Relaxed structures: BeMgZn2Te4

In BeMgZn2Te4, every Mg atom was replaced by Cd, Hg or Pb. Each began in the structure of BeMgZn2Te4, and the atoms and the lattice relaxed within its symmetry.

BeMgZn2Te4 (P-42m), relaxed in LDA (VASP):
{"group": "P-42m", "cell": {"a": 6.031, "c": 5.917}, "sites": [["Be", "1a", 0, 0, 0], ["Mg", "1d", 0.5, 0.5, 0], ["Te", "4n", 0.2314, 0.2314, 0.7545], ["Zn", "2f", 0, 0.5, 0.5]]}

BeMgZn2Te4 (P-42m), relaxed in r2SCAN+SOC (our DFT code):
{"group": "P-42m", "cell": {"a": 6.125, "c": 6.026}, "sites": [["Be", "1a", 0, 0, 0], ["Mg", "1d", 0.5, 0.5, 0], ["Te", "4n", 0.2323, 0.2323, 0.7552], ["Zn", "2f", 0, 0.5, 0.5]]}

BeMgZn2Te4 (P-42m), relaxed in TM (VASP):
{"group": "P-42m", "cell": {"a": 6.083, "c": 5.943}, "sites": [["Be", "1a", 0, 0, 0], ["Mg", "1d", 0.5, 0.5, 0], ["Te", "4n", 0.2313, 0.2313, 0.7553], ["Zn", "2f", 0, 0.5, 0.5]]}

BeZn2CdTe4 (P-42m), relaxed in LDA (VASP):
{"group": "P-42m", "cell": {"a": 6.023, "c": 5.964}, "sites": [["Be", "1a", 0, 0, 0], ["Cd", "1d", 0.5, 0.5, 0], ["Te", "4n", 0.2296, 0.2296, 0.752], ["Zn", "2f", 0, 0.5, 0.5]]}

BeZn2CdTe4 (P-42m), relaxed in r2SCAN+SOC (our DFT code):
{"group": "P-42m", "cell": {"a": 6.137, "c": 6.067}, "sites": [["Be", "1a", 0, 0, 0], ["Cd", "1d", 0.5, 0.5, 0], ["Te", "4n", 0.2297, 0.2297, 0.7522], ["Zn", "2f", 0, 0.5, 0.5]]}

BeZn2CdTe4 (P-42m), relaxed in TM (VASP):
{"group": "P-42m", "cell": {"a": 6.083, "c": 6.001}, "sites": [["Be", "1a", 0, 0, 0], ["Cd", "1d", 0.5, 0.5, 0], ["Te", "4n", 0.2286, 0.2286, 0.7523], ["Zn", "2f", 0, 0.5, 0.5]]}

BeZn2CdTe4 (P-42m), relaxed in HSE06 (VASP):
{"group": "P-42m", "cell": {"a": 6.142, "c": 6.071}, "sites": [["Be", "1a", 0, 0, 0], ["Cd", "1d", 0.5, 0.5, 0], ["Te", "4n", 0.2287, 0.2287, 0.7541], ["Zn", "2f", 0, 0.5, 0.5]]}

BeZn2HgTe4 (P-42m), relaxed in PBEsol (our DFT code):
{"group": "P-42m", "cell": {"a": 6.078, "c": 6.024}, "sites": [["Be", "1a", 0, 0, 0], ["Hg", "1d", 0.5, 0.5, 0], ["Te", "4n", 0.2284, 0.2284, 0.7518], ["Zn", "2f", 0, 0.5, 0.5]]}

BeZn2HgTe4 (P-42m), relaxed in LDA (VASP):
{"group": "P-42m", "cell": {"a": 6.025, "c": 5.977}, "sites": [["Be", "1a", 0, 0, 0], ["Hg", "1d", 0.5, 0.5, 0], ["Te", "4n", 0.2285, 0.2285, 0.7509], ["Zn", "2f", 0, 0.5, 0.5]]}

BeZn2HgTe4 (P-42m), relaxed in r2SCAN+SOC (our DFT code):
{"group": "P-42m", "cell": {"a": 6.126, "c": 6.072}, "sites": [["Be", "1a", 0, 0, 0], ["Hg", "1d", 0.5, 0.5, 0], ["Te", "4n", 0.2292, 0.2292, 0.7518], ["Zn", "2f", 0, 0.5, 0.5]]}

BeZn2HgTe4 (P-42m), relaxed in TM (VASP):
{"group": "P-42m", "cell": {"a": 6.08, "c": 6.012}, "sites": [["Be", "1a", 0, 0, 0], ["Hg", "1d", 0.5, 0.5, 0], ["Te", "4n", 0.2277, 0.2277, 0.7514], ["Zn", "2f", 0, 0.5, 0.5]]}

BeZn2HgTe4 (P-42m), relaxed in HSE06 (VASP):
{"group": "P-42m", "cell": {"a": 6.136, "c": 6.08}, "sites": [["Be", "1a", 0, 0, 0], ["Hg", "1d", 0.5, 0.5, 0], ["Te", "4n", 0.2282, 0.2282, 0.7536], ["Zn", "2f", 0, 0.5, 0.5]]}

BeZn2PbTe4 (P-42m), unstable to distortion according to a learned potential, relaxed in PBEsol (our DFT code):
{"group": "P-42m", "cell": {"a": 6.353, "c": 6.01}, "sites": [["Be", "1a", 0, 0, 0], ["Pb", "1d", 0.5, 0.5, 0], ["Te", "4n", 0.2138, 0.2138, 0.7389], ["Zn", "2f", 0, 0.5, 0.5]]}

BeZn2PbTe4 (P-42m), unstable to distortion according to a learned potential, relaxed in LDA (VASP):
{"group": "P-42m", "cell": {"a": 6.297, "c": 5.952}, "sites": [["Be", "1a", 0, 0, 0], ["Pb", "1d", 0.5, 0.5, 0], ["Te", "4n", 0.214, 0.214, 0.738], ["Zn", "2f", 0, 0.5, 0.5]]}

BeZn2PbTe4 (P-42m), unstable to distortion according to a learned potential, relaxed in r2SCAN+SOC (our DFT code):
{"group": "P-42m", "cell": {"a": 6.406, "c": 6.083}, "sites": [["Be", "1a", 0, 0, 0], ["Pb", "1d", 0.5, 0.5, 0], ["Te", "4n", 0.2147, 0.2147, 0.7392], ["Zn", "2f", 0, 0.5, 0.5]]}

BeZn2PbTe4 (P-42m), unstable to distortion according to a learned potential, relaxed in TM (VASP):
{"group": "P-42m", "cell": {"a": 6.392, "c": 5.928}, "sites": [["Be", "1a", 0, 0, 0], ["Pb", "1d", 0.5, 0.5, 0], ["Te", "4n", 0.2135, 0.2135, 0.7388], ["Zn", "2f", 0, 0.5, 0.5]]}

BeZn2PbTe4 (P-42m), unstable to distortion according to a learned potential, relaxed in HSE06 (VASP):
{"group": "P-42m", "cell": {"a": 6.419, "c": 6.079}, "sites": [["Be", "1a", 0, 0, 0], ["Pb", "1d", 0.5, 0.5, 0], ["Te", "4n", 0.214, 0.214, 0.7413], ["Zn", "2f", 0, 0.5, 0.5]]}

BeZn2CdTe4 (P-42m), held on the lattice of BeMgZn2Te4, relaxed in r2SCAN (our DFT code):
{"group": "P-42m", "cell": {"a": 6.125, "c": 6.025}, "sites": [["Be", "1a", 0, 0, 0], ["Cd", "1d", 0.5, 0.5, 0], ["Te", "4n", 0.2296, 0.2296, 0.7522], ["Zn", "2f", 0, 0.5, 0.5]]}

BeZn2CdTe4 (P-42m), held on the lattice of BeMgZn2Te4, relaxed in PBEsol (our DFT code):
{"group": "P-42m", "cell": {"a": 6.084, "c": 5.968}, "sites": [["Be", "1a", 0, 0, 0], ["Cd", "1d", 0.5, 0.5, 0], ["Te", "4n", 0.2292, 0.2292, 0.7527], ["Zn", "2f", 0, 0.5, 0.5]]}

BeZn2CdTe4 (P-42m), held on the lattice of BeMgZn2Te4, relaxed in LDA (VASP):
{"group": "P-42m", "cell": {"a": 6.032, "c": 5.917}, "sites": [["Be", "1a", 0, 0, 0], ["Cd", "1d", 0.5, 0.5, 0], ["Te", "4n", 0.2296, 0.2296, 0.7521], ["Zn", "2f", 0, 0.5, 0.5]]}

BeZn2CdTe4 (P-42m), held on the lattice of BeMgZn2Te4, relaxed in r2SCAN+SOC (our DFT code):
{"group": "P-42m", "cell": {"a": 6.126, "c": 6.026}, "sites": [["Be", "1a", 0, 0, 0], ["Cd", "1d", 0.5, 0.5, 0], ["Te", "4n", 0.2296, 0.2296, 0.7523], ["Zn", "2f", 0, 0.5, 0.5]]}

BeZn2CdTe4 (P-42m), held on the lattice of BeMgZn2Te4, relaxed in TM (VASP):
{"group": "P-42m", "cell": {"a": 6.083, "c": 5.942}, "sites": [["Be", "1a", 0, 0, 0], ["Cd", "1d", 0.5, 0.5, 0], ["Te", "4n", 0.2285, 0.2285, 0.7523], ["Zn", "2f", 0, 0.5, 0.5]]}

BeZn2CdTe4 (P-42m), held on the lattice of BeMgZn2Te4, relaxed in HSE06 (VASP):
{"group": "P-42m", "cell": {"a": 6.128, "c": 6.027}, "sites": [["Be", "1a", 0, 0, 0], ["Cd", "1d", 0.5, 0.5, 0], ["Te", "4n", 0.2286, 0.2286, 0.7541], ["Zn", "2f", 0, 0.5, 0.5]]}
